Relaxed structures from a DFT study of Hf on Si's site at the coherent twin boundary on (111) in Si (Fd-3m)

They can include metastable forms, forms that only their symmetry keeps from distorting, and reference structures, such as a clean host or a free molecule. Many lattices were held, and may come from another functional. Learned potentials proposed many of the starting structures, and made any amorphous part.

A periodic cell with the fault and a point defect at one site (1 Hf and 287 Si atoms), relaxed in r2SCAN:
288
Lattice="11.54 -6.6626 0 0 13.3252 0 0 0 37.7229" pbc="T T T"
Si 5.729 3.309 0.003
Si 9.554 -3.323 2.271
Si 3.832 -0.004 2.324
Si 7.667 -0.006 2.335
Si 11.518 -0.014 2.333
Si 1.912 3.321 2.324
Si 9.582 3.316 2.341
Si 3.827 6.644 2.335
Si 7.662 6.641 2.341
Si 11.514 6.649 2.32
Si 1.899 9.938 2.272
Si 5.745 9.983 2.333
Si 5.7 3.291 2.37
Si 11.48 -4.42 3.002
Si 1.912 12.154 3.003
Si 5.749 -1.122 3.122
Si 9.591 -1.118 3.114
Si 7.652 2.213 3.131
Si 11.514 2.208 3.111
Si 1.902 5.54 3.122
Si 5.741 5.521 3.131
Si 9.598 5.542 3.113
Si 3.827 8.866 3.114
Si 7.668 8.868 3.111
Si 3.775 2.18 3.214
Si 11.402 -4.216 5.305
Si 2.049 11.982 5.306
Si 5.777 -1.105 5.481
Si 9.58 -1.063 5.475
Si 7.62 2.223 5.488
Si 11.517 2.204 5.471
Si 5.736 5.486 5.488
Si 1.932 5.554 5.481
Si 9.633 5.561 5.468
Si 3.869 8.827 5.475
Si 7.667 8.871 5.471
Si 3.56 2.054 5.597
Si 9.627 -5.517 6.232
Si 0.035 11.095 6.232
Si 7.693 -2.225 6.264
Si 11.506 -2.114 6.271
Si 5.66 1.12 6.265
Si 9.562 1.141 6.26
Si 3.801 4.339 6.264
Si 7.694 4.441 6.262
Si 5.77 7.709 6.259
Si 1.92 7.773 6.264
Si 3.923 11.021 6.271
Hf 1.279 0.739 6.52
Si 9.672 -5.528 8.603
Si 3.871 -2.219 8.626
Si 7.715 -2.204 8.619
Si 5.803 1.118 8.619
Si 9.645 1.136 8.613
Si 0.016 4.459 8.626
Si 3.872 4.462 8.619
Si 7.712 4.451 8.616
Si 1.951 7.78 8.619
Si 5.808 7.782 8.613
Si 0.05 11.137 8.603
Si 2.096 1.208 8.861
Si 5.8 -3.324 9.41
Si 9.64 -3.313 9.411
Si 0.076 0.042 9.417
Si 7.729 0.022 9.409
Si 5.789 3.34 9.415
Si 9.651 3.363 9.396
Si 0.024 6.681 9.41
Si 3.885 6.679 9.408
Si 7.739 6.673 9.395
Si 1.952 10.001 9.411
Si 3.95 -0.027 9.498
Si 1.954 3.43 9.497
Si 5.803 -3.321 11.787
Si 9.647 -3.316 11.787
Si 0.038 0.019 11.799
Si 7.728 0.016 11.785
Si 5.797 3.343 11.79
Si 9.649 3.351 11.774
Si 0.028 6.681 11.787
Si 3.88 6.68 11.785
Si 7.729 6.676 11.774
Si 1.954 10.008 11.787
Si 3.906 -0.005 11.851
Si 1.952 3.38 11.851
Si 9.647 -5.537 12.572
Si 3.88 -2.228 12.601
Si 7.723 -2.206 12.574
Si 1.966 1.132 12.582
Si 5.818 1.129 12.6
Si 9.648 1.131 12.571
Si 0.014 4.469 12.601
Si 3.89 4.469 12.599
Si 7.724 4.456 12.568
Si 1.954 7.787 12.574
Si 5.806 7.785 12.571
Si 0.031 11.118 12.572
Si 9.645 -5.539 14.928
Si 3.874 -2.22 14.947
Si 7.72 -2.207 14.928
Si 1.952 1.124 14.934
Si 5.806 1.127 14.946
Si 9.644 1.127 14.927
Si 0.017 4.46 14.947
Si 3.882 4.46 14.946
Si 7.722 4.455 14.925
Si 1.951 7.785 14.928
Si 5.801 7.784 14.927
Si 0.028 11.118 14.928
Si 7.721 -4.429 15.712
Si 1.95 -1.099 15.715
Si 5.797 -1.1 15.717
Si 9.636 -1.091 15.721
Si 0.026 2.234 15.715
Si 3.876 2.234 15.718
Si 7.726 2.238 15.721
Si 1.949 5.566 15.717
Si 5.804 5.567 15.721
Si 9.644 5.565 15.711
Si 0.028 8.896 15.712
Si 3.875 8.886 15.722
Si 7.715 -4.432 18.067
Si 1.943 -1.102 18.069
Si 5.791 -1.102 18.07
Si 9.634 -1.097 18.073
Si 0.02 2.23 18.069
Si 3.868 2.23 18.071
Si 7.718 2.233 18.073
Si 1.944 5.563 18.07
Si 5.795 5.563 18.073
Si 9.638 5.562 18.066
Si 0.021 8.894 18.067
Si 3.869 8.888 18.074
Si 5.791 -3.324 18.853
Si 9.636 -3.321 18.852
Si 0.019 0.009 18.852
Si 3.866 0.008 18.852
Si 7.711 0.011 18.856
Si 1.942 3.34 18.852
Si 5.791 3.341 18.853
Si 9.639 3.342 18.854
Si 0.019 6.673 18.853
Si 3.867 6.668 18.856
Si 7.716 6.673 18.854
Si 1.944 10.002 18.852
Si 5.783 -3.326 21.207
Si 9.629 -3.325 21.206
Si 0.012 0.006 21.206
Si 3.859 0.005 21.206
Si 7.705 0.007 21.209
Si 1.935 3.337 21.206
Si 5.783 3.337 21.207
Si 9.631 3.338 21.208
Si 0.012 6.669 21.207
Si 3.86 6.667 21.209
Si 7.708 6.669 21.208
Si 1.936 9.999 21.206
Si 9.629 -5.546 21.991
Si 3.858 -2.216 21.989
Si 7.705 -2.215 21.99
Si 1.934 1.116 21.989
Si 5.78 1.116 21.99
Si 9.628 1.117 21.99
Si 0.011 4.448 21.989
Si 3.858 4.446 21.99
Si 7.705 4.447 21.99
Si 1.935 7.778 21.99
Si 5.782 7.778 21.991
Si 0.012 11.11 21.991
Si 9.621 -5.55 24.344
Si 3.85 -2.219 24.343
Si 7.697 -2.219 24.344
Si 1.927 1.112 24.343
Si 5.773 1.112 24.343
Si 9.62 1.113 24.344
Si 0.003 4.444 24.343
Si 3.85 4.443 24.343
Si 7.697 4.444 24.343
Si 1.927 7.775 24.343
Si 5.774 7.775 24.344
Si 0.004 11.106 24.344
Si 7.696 -4.44 25.126
Si 1.926 -1.109 25.126
Si 5.772 -1.109 25.126
Si 9.619 -1.109 25.126
Si 0.002 2.222 25.126
Si 3.849 2.222 25.125
Si 7.695 2.222 25.126
Si 1.926 5.553 25.126
Si 5.772 5.553 25.126
Si 9.619 5.554 25.126
Si 0.003 8.885 25.126
Si 3.849 8.885 25.126
Si 11.534 -4.445 27.478
Si 5.765 -1.112 27.477
Si 9.612 -1.112 27.478
Si 3.842 2.219 27.476
Si 7.688 2.219 27.477
Si 11.535 2.219 27.478
Si 1.918 5.55 27.477
Si 5.765 5.55 27.477
Si 9.611 5.55 27.478
Si 3.842 8.882 27.478
Si 7.689 8.882 27.478
Si 1.917 12.213 27.478
Si 9.611 -3.334 28.265
Si 3.839 -0.002 28.262
Si 7.687 -0.002 28.264
Si 11.534 -0.003 28.263
Si 1.917 3.327 28.262
Si 5.764 3.329 28.264
Si 9.61 3.329 28.264
Si 3.841 6.66 28.264
Si 7.687 6.66 28.264
Si 11.533 6.66 28.266
Si 1.917 9.991 28.265
Si 5.764 9.992 28.263
Si 9.602 -3.338 30.638
Si 3.829 -0.005 30.633
Si 7.678 -0.005 30.636
Si 11.525 -0.007 30.635
Si 1.908 3.321 30.633
Si 5.756 3.325 30.637
Si 9.602 3.325 30.636
Si 3.833 6.655 30.636
Si 7.678 6.656 30.636
Si 11.523 6.655 30.64
Si 1.909 9.987 30.638
Si 5.755 9.988 30.635
Si 11.524 -4.449 31.425
Si 5.751 -1.115 31.416
Si 9.601 -1.116 31.423
Si 3.831 2.214 31.422
Si 7.678 2.215 31.424
Si 11.524 2.213 31.423
Si 1.908 5.541 31.416
Si 5.756 5.545 31.424
Si 9.598 5.543 31.426
Si 3.832 8.876 31.423
Si 7.677 8.877 31.423
Si 1.907 12.208 31.425
Si 11.518 -4.453 33.777
Si 5.742 -1.116 33.765
Si 9.595 -1.118 33.774
Si 3.826 2.211 33.774
Si 7.673 2.212 33.777
Si 11.519 2.209 33.774
Si 1.903 5.534 33.765
Si 5.75 5.542 33.777
Si 9.589 5.539 33.779
Si 3.826 8.872 33.775
Si 7.67 8.875 33.774
Si 1.9 12.205 33.778
Si 7.662 -2.224 34.543
Si 1.903 7.751 34.543
Si 11.518 -2.231 34.556
Si 1.903 1.101 34.56
Si 5.749 1.102 34.556
Si 9.595 1.101 34.561
Si 3.827 4.431 34.557
Si 7.666 4.429 34.572
Si 11.515 4.43 34.557
Si 5.749 7.763 34.562
Si 9.592 7.761 34.557
Si 3.825 11.094 34.556
Si 7.65 -2.221 36.89
Si 11.513 -2.233 36.91
Si 1.902 1.1 36.914
Si 5.746 1.101 36.91
Si 9.592 1.099 36.917
Si 3.825 4.428 36.911
Si 7.655 4.422 36.932
Si 11.511 4.425 36.91
Si 1.9 7.739 36.89
Si 5.746 7.76 36.917
Si 9.585 7.759 36.91
Si 3.82 11.09 36.91
Si 9.567 -3.331 37.655
Si 3.828 -0.011 37.694
Si 7.667 -0.008 37.699
Si 11.515 -0.015 37.698
Si 1.902 3.323 37.694
Si 9.587 3.319 37.706
Si 3.824 6.646 37.7
Si 7.666 6.646 37.706
Si 11.515 6.65 37.689
Si 1.897 9.954 37.656
Si 5.743 9.983 37.698

A periodic cell with the fault and a point defect at one site (1 Hf and 287 Si atoms), relaxed in r2SCAN:
288
Lattice="11.54 -6.6626 0 0 13.3252 0 0 0 37.7229" pbc="T T T"
Si 9.587 -3.35 2.337
Si 3.822 -0.102 2.25
Si 7.675 -0.018 2.338
Si 11.512 -0.008 2.334
Si 5.706 3.294 2.327
Si 9.576 3.321 2.35
Si 1.823 3.36 2.25
Si 7.664 6.631 2.35
Si 3.822 6.655 2.338
Si 11.524 6.653 2.338
Si 1.893 9.977 2.337
Si 5.749 9.973 2.334
Si 3.686 2.128 2.855
Si 11.511 -4.45 3.127
Si 5.759 -1.13 3.117
Si 9.598 -1.127 3.127
Si 7.646 2.196 3.143
Si 11.508 2.212 3.127
Si 5.725 5.522 3.143
Si 9.6 5.542 3.129
Si 1.901 5.552 3.117
Si 3.824 8.875 3.127
Si 7.669 8.859 3.127
Si 1.902 12.193 3.127
Hf 4.485 2.589 5.21
Si 7.748 -4.473 5.483
Si 5.805 -1.219 5.473
Si 9.619 -1.108 5.483
Si 1.969 -1.012 5.482
Si 0.108 2.211 5.482
Si 7.684 2.185 5.515
Si 1.847 5.636 5.473
Si 5.735 5.561 5.515
Si 9.614 5.55 5.483
Si 0.001 8.945 5.483
Si 3.851 8.883 5.483
Si 2.207 1.274 6.148
Si 9.688 -5.557 6.256
Si 7.73 -2.269 6.268
Si 11.534 -2.226 6.266
Si 9.643 1.121 6.275
Si 7.676 4.431 6.278
Si 1.901 7.829 6.269
Si 5.793 7.79 6.275
Si 3.839 11.101 6.266
Si 0.032 11.167 6.256
Si 5.904 0.887 6.431
Si 3.72 4.669 6.431
Si 1.992 1.149 8.529
Si 9.653 -5.547 8.611
Si 3.865 -2.212 8.623
Si 7.715 -2.215 8.627
Si 9.639 1.124 8.632
Si 7.707 4.449 8.631
Si 0.017 4.452 8.623
Si 1.94 7.788 8.627
Si 5.794 7.784 8.632
Si 0.024 11.133 8.611
Si 5.824 1.087 8.732
Si 3.854 4.499 8.732
Si 5.791 -3.319 9.414
Si 9.637 -3.328 9.409
Si 0.066 0.037 9.373
Si 3.855 0.007 9.421
Si 1.934 3.334 9.421
Si 5.79 3.342 9.424
Si 9.643 3.351 9.407
Si 0.022 6.673 9.414
Si 7.724 6.675 9.407
Si 1.937 10.009 9.409
Si 7.75 -0.009 9.471
Si 3.868 6.715 9.471
Si 5.788 -3.318 11.79
Si 9.635 -3.326 11.785
Si 0.032 0.018 11.758
Si 3.861 0.007 11.793
Si 7.732 -0.001 11.829
Si 1.937 3.339 11.793
Si 5.788 3.341 11.797
Si 9.636 3.343 11.783
Si 0.021 6.671 11.79
Si 3.866 6.696 11.829
Si 7.714 6.673 11.783
Si 1.937 10.006 11.785
Si 9.643 -5.548 12.564
Si 3.861 -2.213 12.577
Si 7.715 -2.223 12.591
Si 1.941 1.12 12.581
Si 5.791 1.114 12.577
Si 9.648 1.126 12.589
Si 0.014 4.449 12.577
Si 3.861 4.457 12.577
Si 7.713 4.452 12.575
Si 1.932 7.792 12.591
Si 5.799 7.791 12.589
Si 0.018 11.124 12.564
Si 9.634 -5.547 14.921
Si 3.859 -2.215 14.929
Si 7.708 -2.22 14.939
Si 1.937 1.117 14.932
Si 5.783 1.116 14.93
Si 9.636 1.122 14.938
Si 0.012 4.449 14.929
Si 3.859 4.449 14.93
Si 7.708 4.45 14.928
Si 1.932 7.784 14.939
Si 5.791 7.783 14.938
Si 0.014 11.116 14.921
Si 7.714 -4.439 15.721
Si 1.936 -1.104 15.712
Si 5.782 -1.106 15.713
Si 9.63 -1.103 15.714
Si 0.012 2.227 15.712
Si 3.86 2.228 15.713
Si 7.706 2.228 15.712
Si 1.934 5.559 15.713
Si 5.783 5.559 15.712
Si 9.631 5.559 15.711
Si 0.013 8.899 15.721
Si 3.861 8.89 15.715
Si 7.705 -4.44 18.072
Si 1.931 -1.107 18.067
Si 5.778 -1.107 18.067
Si 9.625 -1.106 18.068
Si 0.008 2.225 18.067
Si 3.855 2.225 18.067
Si 7.701 2.225 18.066
Si 1.931 5.556 18.067
Si 5.779 5.556 18.066
Si 9.625 5.556 18.066
Si 0.008 8.892 18.072
Si 3.856 8.887 18.068
Si 5.779 -3.329 18.851
Si 9.626 -3.327 18.854
Si 0.007 0.004 18.851
Si 3.854 0.003 18.85
Si 7.7 0.004 18.85
Si 1.93 3.335 18.85
Si 5.777 3.335 18.851
Si 9.623 3.336 18.852
Si 0.008 6.668 18.851
Si 3.854 6.666 18.85
Si 7.701 6.664 18.852
Si 1.932 9.999 18.854
Si 5.773 -3.331 21.205
Si 9.62 -3.33 21.207
Si 0.003 0.001 21.205
Si 3.849 0.001 21.205
Si 7.696 0.001 21.205
Si 1.926 3.332 21.205
Si 5.773 3.332 21.205
Si 9.619 3.333 21.206
Si 0.003 6.664 21.205
Si 3.85 6.663 21.205
Si 7.696 6.663 21.206
Si 1.927 9.995 21.207
Si 9.619 -5.552 21.989
Si 3.849 -2.22 21.989
Si 7.696 -2.22 21.989
Si 1.925 1.111 21.989
Si 5.772 1.111 21.988
Si 9.619 1.111 21.988
Si 0.003 4.443 21.989
Si 3.849 4.442 21.988
Si 7.695 4.442 21.989
Si 1.926 7.774 21.989
Si 5.772 7.773 21.988
Si 0.002 11.105 21.989
Si 7.691 -2.223 24.343
Si 11.538 -2.223 24.342
Si 1.921 1.108 24.343
Si 5.767 1.108 24.343
Si 9.614 1.108 24.342
Si 3.844 4.439 24.343
Si 7.691 4.44 24.342
Si 11.538 4.44 24.343
Si 1.921 7.771 24.343
Si 5.768 7.771 24.342
Si 9.615 7.771 24.343
Si 3.844 11.102 24.342
Si 11.537 -4.444 25.126
Si 5.766 -1.113 25.125
Si 9.614 -1.113 25.125
Si 3.843 2.218 25.126
Si 7.69 2.219 25.125
Si 11.537 2.218 25.125
Si 1.92 5.549 25.125
Si 5.767 5.549 25.125
Si 9.613 5.55 25.126
Si 3.844 8.881 25.125
Si 7.69 8.881 25.125
Si 1.92 12.212 25.126
Si 11.532 -4.447 27.478
Si 5.761 -1.116 27.477
Si 9.609 -1.115 27.477
Si 3.839 2.216 27.478
Si 7.686 2.217 27.476
Si 11.532 2.216 27.477
Si 1.915 5.546 27.477
Si 5.764 5.546 27.476
Si 9.609 5.547 27.478
Si 3.84 8.878 27.477
Si 7.686 8.878 27.477
Si 1.916 12.21 27.478
Si 9.608 -3.337 28.264
Si 3.838 -0.006 28.266
Si 7.683 -0.004 28.26
Si 11.532 -0.005 28.264
Si 1.915 3.325 28.266
Si 5.762 3.326 28.264
Si 9.609 3.326 28.265
Si 3.839 6.655 28.26
Si 7.685 6.657 28.265
Si 11.531 6.657 28.264
Si 1.915 9.988 28.264
Si 5.762 9.988 28.264
Si 9.601 -3.339 30.637
Si 3.831 -0.009 30.639
Si 7.675 -0.006 30.63
Si 11.525 -0.008 30.637
Si 1.908 3.322 30.639
Si 5.756 3.323 30.637
Si 9.603 3.323 30.638
Si 3.833 6.649 30.63
Si 7.68 6.654 30.638
Si 11.525 6.653 30.636
Si 1.909 9.984 30.637
Si 5.756 9.984 30.637
Si 11.523 -4.452 31.424
Si 5.756 -1.119 31.423
Si 9.596 -1.115 31.415
Si 3.832 2.212 31.425
Si 7.679 2.212 31.422
Si 11.526 2.212 31.426
Si 1.909 5.543 31.423
Si 5.756 5.543 31.422
Si 9.602 5.543 31.426
Si 3.833 8.867 31.415
Si 7.679 8.875 31.426
Si 1.906 12.205 31.424
Si 11.516 -4.455 33.776
Si 5.75 -1.124 33.775
Si 9.586 -1.115 33.763
Si 3.827 2.209 33.778
Si 7.675 2.21 33.774
Si 11.521 2.209 33.779
Si 1.902 5.54 33.775
Si 5.752 5.541 33.774
Si 9.598 5.541 33.78
Si 3.828 8.858 33.763
Si 7.674 8.872 33.779
Si 1.9 12.2 33.776
Si 11.505 -2.225 34.534
Si 3.826 11.075 34.534
Si 7.672 -2.232 34.561
Si 1.901 1.097 34.557
Si 5.752 1.099 34.558
Si 9.596 1.101 34.561
Si 3.829 4.431 34.558
Si 7.673 4.43 34.559
Si 11.518 4.428 34.568
Si 1.904 7.759 34.561
Si 5.752 7.759 34.561
Si 9.594 7.76 34.568
Si 7.668 -2.236 36.917
Si 11.487 -2.22 36.878
Si 1.896 1.094 36.91
Si 5.747 1.089 36.913
Si 9.591 1.1 36.917
Si 3.816 4.432 36.912
Si 7.668 4.427 36.915
Si 11.513 4.426 36.925
Si 1.898 7.757 36.917
Si 5.749 7.756 36.917
Si 9.59 7.757 36.925
Si 3.821 11.057 36.878
Si 3.824 -0.057 37.64
Si 1.863 3.339 37.64
Si 9.589 -3.345 37.702
Si 7.672 -0.014 37.703
Si 11.513 -0.012 37.698
Si 5.742 3.315 37.693
Si 9.585 3.317 37.712
Si 7.665 6.642 37.712
Si 11.516 6.648 37.706
Si 3.824 6.651 37.703
Si 1.898 9.976 37.702
Si 5.747 9.975 37.698

A periodic cell with the fault and a point defect at one site (1 Hf and 287 Si atoms), relaxed in r2SCAN:
288
Lattice="11.54 -6.6626 0 0 13.3252 0 0 0 37.7229" pbc="T T T"
Si 1.99 3.292 0.071
Si 3.719 -0.229 2.169
Si 5.905 3.556 2.169
Si 11.531 -6.657 2.339
Si 9.686 -3.327 2.348
Si 7.674 0.01 2.326
Si 9.64 3.32 2.331
Si 0.031 6.6 2.348
Si 3.837 6.666 2.339
Si 7.728 6.711 2.335
Si 1.898 9.939 2.335
Si 5.791 9.978 2.331
Si 2.201 3.169 2.453
Si 7.746 -4.41 3.122
Si 5.733 -1.119 3.091
Si 9.613 -1.109 3.122
Si 0.106 2.231 3.124
Si 11.538 2.159 3.122
Si 7.681 2.256 3.092
Si 1.967 5.455 3.124
Si 9.615 5.549 3.122
Si 5.803 5.66 3.132
Si 3.849 8.884 3.122
Si 1.846 12.132 3.132
Hf 4.479 1.855 3.384
Si 7.668 -4.417 5.478
Si 11.509 -4.433 5.479
Si 5.722 -1.08 5.464
Si 9.598 -1.1 5.476
Si 7.642 2.246 5.464
Si 11.505 2.23 5.478
Si 1.9 5.574 5.479
Si 5.756 5.572 5.488
Si 9.595 5.569 5.479
Si 3.821 8.893 5.479
Si 1.899 12.216 5.488
Si 3.687 2.313 5.743
Si 9.585 -5.533 6.268
Si 7.662 -2.19 6.255
Si 11.522 -2.211 6.269
Si 5.704 1.148 6.279
Si 9.574 1.122 6.255
Si 7.672 4.46 6.269
Si 11.51 4.451 6.27
Si 1.891 7.79 6.268
Si 5.747 7.794 6.27
Si 3.82 11.113 6.269
Si 1.824 1.084 6.352
Si 3.82 4.541 6.352
Si 7.663 -2.2 8.614
Si 11.514 -2.206 8.622
Si 5.739 1.128 8.635
Si 9.583 1.125 8.614
Si 7.67 4.457 8.625
Si 11.51 4.454 8.626
Si 1.896 7.791 8.624
Si 5.744 7.792 8.627
Si 9.587 7.787 8.624
Si 3.821 11.116 8.624
Si 1.861 1.104 8.684
Si 3.821 4.498 8.684
Si 5.748 -3.314 9.412
Si 9.587 -3.315 9.406
Si 3.814 0.01 9.418
Si 7.666 0.015 9.414
Si 11.511 0.017 9.406
Si 1.895 3.348 9.42
Si 9.59 3.341 9.412
Si 5.745 3.354 9.418
Si 7.665 6.679 9.413
Si 1.895 10.01 9.413
Si 3.819 6.71 9.451
Si 11.485 6.662 9.451
Si 5.751 -3.318 11.786
Si 9.594 -3.319 11.782
Si 3.827 0.011 11.791
Si 7.673 0.012 11.789
Si 11.518 0.013 11.782
Si 1.901 3.344 11.793
Si 5.751 3.343 11.791
Si 9.595 3.34 11.786
Si 3.825 6.689 11.813
Si 7.67 6.674 11.788
Si 11.506 6.668 11.813
Si 1.902 10.008 11.788
Si 3.827 -2.211 12.576
Si 7.674 -2.209 12.575
Si 11.517 -2.208 12.573
Si 1.9 1.12 12.576
Si 5.75 1.122 12.577
Si 9.596 1.121 12.575
Si 11.517 4.446 12.584
Si 3.827 4.457 12.576
Si 7.674 4.453 12.576
Si 1.896 7.79 12.583
Si 5.755 7.79 12.584
Si 9.588 7.788 12.583
Si 9.598 -5.541 14.933
Si 3.833 -2.213 14.928
Si 7.679 -2.212 14.928
Si 11.524 -2.212 14.926
Si 1.909 1.118 14.928
Si 5.756 1.119 14.929
Si 9.602 1.118 14.928
Si 11.525 4.446 14.934
Si 3.833 4.45 14.928
Si 7.68 4.45 14.928
Si 1.905 7.783 14.933
Si 5.759 7.784 14.934
Si 7.679 -4.431 15.719
Si 11.526 -4.433 15.71
Si 1.909 -1.103 15.711
Si 5.756 -1.103 15.711
Si 9.603 -1.102 15.711
Si 3.833 2.229 15.711
Si 7.68 2.229 15.711
Si 11.523 2.227 15.719
Si 1.909 5.56 15.71
Si 5.757 5.561 15.711
Si 9.602 5.561 15.712
Si 3.832 8.891 15.712
Si 7.685 -4.435 18.07
Si 11.532 -4.437 18.064
Si 1.916 -1.106 18.065
Si 5.762 -1.106 18.065
Si 9.609 -1.106 18.065
Si 3.839 2.225 18.065
Si 7.686 2.226 18.065
Si 11.531 2.225 18.07
Si 1.915 5.556 18.064
Si 5.762 5.557 18.065
Si 9.608 5.557 18.066
Si 3.838 8.888 18.066
Si 11.533 -6.658 18.848
Si 9.61 -3.327 18.85
Si 3.84 0.004 18.849
Si 7.686 0.004 18.848
Si 11.533 0.003 18.85
Si 1.916 3.335 18.848
Si 5.763 3.335 18.849
Si 3.839 6.667 18.848
Si 7.686 6.667 18.85
Si 1.916 9.998 18.85
Si 5.762 -3.326 18.85
Si 9.608 3.336 18.85
Si 11.539 -6.661 21.202
Si 5.768 -3.33 21.204
Si 9.615 -3.33 21.203
Si 3.845 0.001 21.203
Si 7.691 0.001 21.202
Si 11.538 0.001 21.203
Si 1.922 3.332 21.202
Si 5.768 3.332 21.203
Si 9.615 3.333 21.204
Si 3.845 6.663 21.202
Si 7.691 6.663 21.203
Si 1.922 9.995 21.203
Si 9.616 -5.552 21.986
Si 3.846 -2.22 21.987
Si 7.692 -2.22 21.986
Si 1.922 1.111 21.986
Si 5.769 1.111 21.986
Si 9.615 1.111 21.986
Si -0.001 4.442 21.986
Si 3.845 4.442 21.986
Si 7.692 4.442 21.987
Si 11.539 4.442 21.986
Si 1.922 7.773 21.986
Si 5.769 7.773 21.986
Si 9.621 -5.555 24.339
Si 3.852 -2.223 24.34
Si 7.697 -2.223 24.34
Si 1.927 1.108 24.34
Si 5.774 1.108 24.34
Si 9.62 1.108 24.34
Si 0.003 4.439 24.338
Si 3.851 4.439 24.34
Si 7.698 4.438 24.34
Si 1.927 7.77 24.339
Si 5.774 7.77 24.34
Si 0.004 11.102 24.34
Si 7.698 -4.445 25.122
Si 1.929 -1.114 25.122
Si 5.775 -1.113 25.124
Si 9.621 -1.114 25.122
Si 0.004 2.219 25.121
Si 3.851 2.218 25.123
Si 7.698 2.217 25.124
Si 1.927 5.549 25.121
Si 5.775 5.548 25.122
Si 9.621 5.549 25.122
Si 0.004 8.88 25.122
Si 3.851 8.88 25.122
Si 7.703 -4.447 27.473
Si 1.935 -1.117 27.473
Si 5.781 -1.116 27.476
Si 9.627 -1.116 27.474
Si 0.009 2.217 27.472
Si 3.856 2.215 27.475
Si 7.703 2.214 27.476
Si 1.931 5.546 27.472
Si 5.781 5.545 27.473
Si 9.627 5.547 27.474
Si 0.009 8.877 27.473
Si 3.855 8.877 27.474
Si 5.78 -3.338 28.26
Si 9.626 -3.337 28.262
Si 0.013 -0.004 28.254
Si 3.857 -0.006 28.263
Si 7.706 -0.008 28.264
Si 1.933 3.325 28.261
Si 5.78 3.324 28.263
Si 9.627 3.326 28.26
Si 0.009 6.656 28.262
Si 3.856 6.653 28.254
Si 7.703 6.658 28.26
Si 1.932 9.987 28.26
Si 9.631 -3.339 30.635
Si 0.021 -0.004 30.624
Si 3.863 -0.01 30.636
Si 7.714 -0.013 30.638
Si 1.937 3.323 30.633
Si 5.786 3.321 30.636
Si 9.633 3.323 30.633
Si 3.86 6.645 30.624
Si 0.014 6.653 30.635
Si 7.709 6.655 30.633
Si 1.937 9.983 30.633
Si 5.784 9.982 30.633
Si 7.709 -4.451 31.423
Si 1.939 -1.12 31.419
Si 5.789 -1.122 31.42
Si 9.638 -1.123 31.433
Si 0.014 2.213 31.419
Si 3.861 2.212 31.422
Si 7.712 2.209 31.42
Si 1.937 5.543 31.419
Si 5.786 5.543 31.418
Si 9.641 5.549 31.406
Si 0.015 8.874 31.423
Si 3.861 8.863 31.406
Si 7.711 -4.452 33.777
Si 5.792 -1.127 33.771
Si 9.648 -1.129 33.792
Si 0.017 2.213 33.772
Si 3.861 2.211 33.774
Si 7.718 2.208 33.771
Si 1.938 5.54 33.772
Si 5.791 5.54 33.771
Si 9.653 5.553 33.752
Si 0.017 8.872 33.777
Si 3.863 8.85 33.752
Si 1.943 12.202 33.771
Si 5.789 1.099 34.548
Si 7.736 4.443 34.517
Si 3.867 11.066 34.517
Si 9.637 -5.56 34.559
Si 7.716 -2.233 34.565
Si 1.937 1.1 34.554
Si 9.638 1.095 34.565
Si 0.035 4.421 34.587
Si 3.862 4.434 34.554
Si 1.939 7.758 34.559
Si 5.788 7.759 34.557
Si 0.02 11.094 34.557
Si 9.638 -5.557 36.917
Si 7.722 -2.235 36.922
Si 1.933 1.108 36.906
Si 5.791 1.097 36.902
Si 9.642 1.091 36.922
Si 3.854 4.433 36.906
Si 7.749 4.45 36.856
Si 1.937 7.755 36.917
Si 5.787 7.76 36.915
Si 3.866 11.05 36.856
Si 0.02 11.095 36.915
Si 0.064 4.404 36.953
Si 3.854 -0.059 37.587
Si 5.824 3.353 37.588
Si 5.792 -3.343 37.694
Si 9.653 -3.339 37.713
Si 0.017 -0.01 37.704
Si 7.708 -0.009 37.695
Si 9.637 3.317 37.694
Si 0.024 6.633 37.713
Si 3.864 6.652 37.704
Si 7.714 6.656 37.697
Si 1.938 9.977 37.697
